Relaxed structures: Fm-3m ScAs(100) on I4/mmm BaO2(001)

5 cells of ScAs(100) on 5 of BaO2(001), with [03-1] along [120]; the film is strained by −2.0% and −2.0% in the plane and +1.0% along its normal. The learned potential PET-MAD placed the film on the substrate, for up to three pairs of terminations. DFT then relaxed up to 6 Å on each side of the interface, with the rest of the substrate held and the rest of the film rigid, and the same atoms of each slab alone.

The interface (25 As, 30 Ba, 60 O and 25 Sc atoms), relaxed in r2SCAN+rVV10:
140
Lattice="3.7904 7.5807 0 -7.5807 3.7904 0 0 0 46.08" pbc="T T F"
O -3.794 3.781 6.756
O -0.004 3.781 6.756
O -3.794 7.572 6.756
O -0.004 7.572 6.756
O 3.787 7.572 6.756
Ba -1.901 1.881 7.514
Ba -5.691 5.672 7.514
Ba -1.901 5.672 7.514
Ba 1.89 5.672 7.514
Ba -1.901 9.462 7.514
O -3.797 3.783 8.249
O -0.006 3.783 8.249
O -3.797 7.573 8.249
O -0.006 7.573 8.249
O 3.784 7.573 8.249
O -1.898 1.896 10.152
O -5.688 5.687 10.152
O -1.898 5.687 10.152
O 1.892 5.687 10.152
O -1.898 9.477 10.152
Ba -3.794 3.784 10.894
Ba -0.003 3.784 10.894
Ba -3.794 7.574 10.894
Ba -0.003 7.574 10.894
Ba 3.787 7.574 10.894
O -1.895 1.895 11.631
O -5.686 5.686 11.631
O -1.895 5.686 11.631
O 1.895 5.686 11.631
O -1.895 9.476 11.631
O 0 0 13.548
O -3.79 3.79 13.548
O 0 3.79 13.548
O -3.79 7.581 13.548
O 0 7.581 13.548
Ba -1.895 1.895 14.293
Ba -5.686 5.686 14.293
Ba -1.895 5.686 14.293
Ba 1.895 5.686 14.293
Ba -1.895 9.476 14.293
O 0 0 15.038
O -3.79 3.79 15.038
O 0 3.79 15.038
O -3.79 7.581 15.038
O 0 7.581 15.038
O -1.895 1.895 16.954
O -5.686 5.686 16.954
O -1.895 5.686 16.954
O 1.895 5.686 16.954
O -1.895 9.476 16.954
Ba 0 0 17.699
Ba -3.79 3.79 17.699
Ba 0 3.79 17.699
Ba -3.79 7.581 17.699
Ba 0 7.581 17.699
O -1.895 1.895 18.444
O -5.686 5.686 18.444
O -1.895 5.686 18.444
O 1.895 5.686 18.444
O -1.895 9.476 18.444
O 0 0 20.361
O -3.79 3.79 20.361
O 0 3.79 20.361
O -3.79 7.581 20.361
O 0 7.581 20.361
Ba -1.885 1.902 21.014
Ba -1.906 5.704 21.086
Ba 1.898 5.656 21.103
Ba -1.897 9.471 21.108
Ba -5.688 5.681 21.213
O -3.739 3.736 21.837
O -0.065 3.792 21.834
O -3.772 7.598 21.842
O 0.072 7.626 21.839
O 3.715 7.569 21.838
O -1.814 5.727 23.682
O -5.856 5.643 23.77
O 1.915 5.647 23.8
O -1.895 9.41 23.765
O -1.868 1.893 24.276
Ba -7.456 3.735 24.427
Ba 0.099 3.772 24.419
Ba -3.847 3.89 24.451
Ba 0.005 7.534 24.475
Ba -3.808 7.482 24.596
O -1.727 5.673 25.153
O 1.922 5.69 25.29
O -1.847 9.445 25.252
O -1.961 2.113 25.705
O -4.364 5.531 26.245
Sc -1.997 2.245 27.654
Sc -4.25 5.34 28.033
As 0.625 1.91 28.128
As -1.524 4.917 28.147
As 1.432 7.199 28.145
As -4.652 2.615 28.165
As -3.844 8.034 28.233
Sc 1.087 4.581 28.308
Sc -1.219 7.575 28.357
Sc -3.49 10.626 28.383
Sc 0.682 1.91 30.918
As -1.966 2.286 30.928
Sc -4.589 2.676 30.93
Sc -1.607 4.912 30.922
Sc 1.444 7.239 30.942
As 1.063 4.56 30.987
As -4.244 5.312 30.996
As -1.208 7.584 31.009
Sc -3.867 7.951 30.96
As -3.479 10.63 31.019
As 0.687 1.905 33.718
Sc -1.967 2.284 33.718
As -4.62 2.663 33.718
Sc 1.066 4.559 33.718
As -1.588 4.938 33.718
Sc -4.241 5.317 33.718
As 1.445 7.212 33.718
Sc -1.209 7.591 33.718
As -3.862 7.97 33.718
Sc -3.483 10.623 33.718
Sc 0.689 1.909 36.476
As -1.967 2.286 36.455
Sc -4.618 2.667 36.476
As 1.065 4.56 36.455
Sc -1.586 4.941 36.476
As -4.241 5.318 36.455
Sc 1.447 7.215 36.476
As -1.209 7.593 36.455
Sc -3.86 7.973 36.476
As -3.483 10.625 36.455
Sc -1.967 2.29 39.114
Sc 1.065 4.564 39.114
Sc -4.242 5.323 39.114
Sc -1.209 7.597 39.114
Sc -3.483 10.629 39.114
As 0.688 1.909 39.311
As -4.619 2.667 39.311
As -1.586 4.941 39.311
As 1.446 7.216 39.311
As -3.861 7.974 39.311

The strained slab of Fm-3m ScAs(100) alone (25 As and 25 Sc atoms), relaxed in r2SCAN+rVV10:
50
Lattice="3.7904 7.5807 0 -7.5807 3.7904 0 0 0 25.6" pbc="T T F"
As 0.685 1.88 7.205
As -4.622 2.638 7.205
As -1.589 4.912 7.205
As 1.443 7.187 7.205
As -3.863 7.945 7.205
Sc -1.968 2.259 7.403
Sc 1.064 4.533 7.404
Sc -4.242 5.291 7.404
Sc -1.21 7.565 7.404
Sc -3.484 10.598 7.403
Sc 0.685 1.878 10.024
Sc -4.621 2.636 10.024
Sc -1.589 4.91 10.024
Sc 1.444 7.185 10.025
Sc -3.863 7.943 10.024
As -1.968 2.257 10.069
As 1.065 4.532 10.069
As -4.242 5.29 10.07
As -1.21 7.564 10.069
As -3.484 10.596 10.069
As 0.686 1.876 12.797
Sc -1.967 2.255 12.797
As -4.62 2.634 12.797
Sc 1.065 4.529 12.797
As -1.588 4.909 12.797
Sc -4.241 5.288 12.797
As 1.444 7.183 12.797
Sc -1.209 7.562 12.797
As -3.862 7.941 12.797
Sc -3.483 10.594 12.797
As -1.968 2.257 15.535
As 1.065 4.531 15.535
As -4.242 5.289 15.535
As -1.21 7.563 15.535
As -3.484 10.596 15.535
Sc 0.688 1.88 15.556
Sc -4.618 2.638 15.556
Sc -1.586 4.912 15.556
Sc 1.446 7.186 15.556
Sc -3.86 7.944 15.556
Sc -1.968 2.261 18.193
Sc 1.064 4.535 18.193
Sc -4.242 5.293 18.193
Sc -1.21 7.568 18.193
Sc -3.484 10.6 18.193
As 0.687 1.88 18.39
As -4.619 2.638 18.39
As -1.587 4.912 18.39
As 1.446 7.186 18.39
As -3.861 7.944 18.39
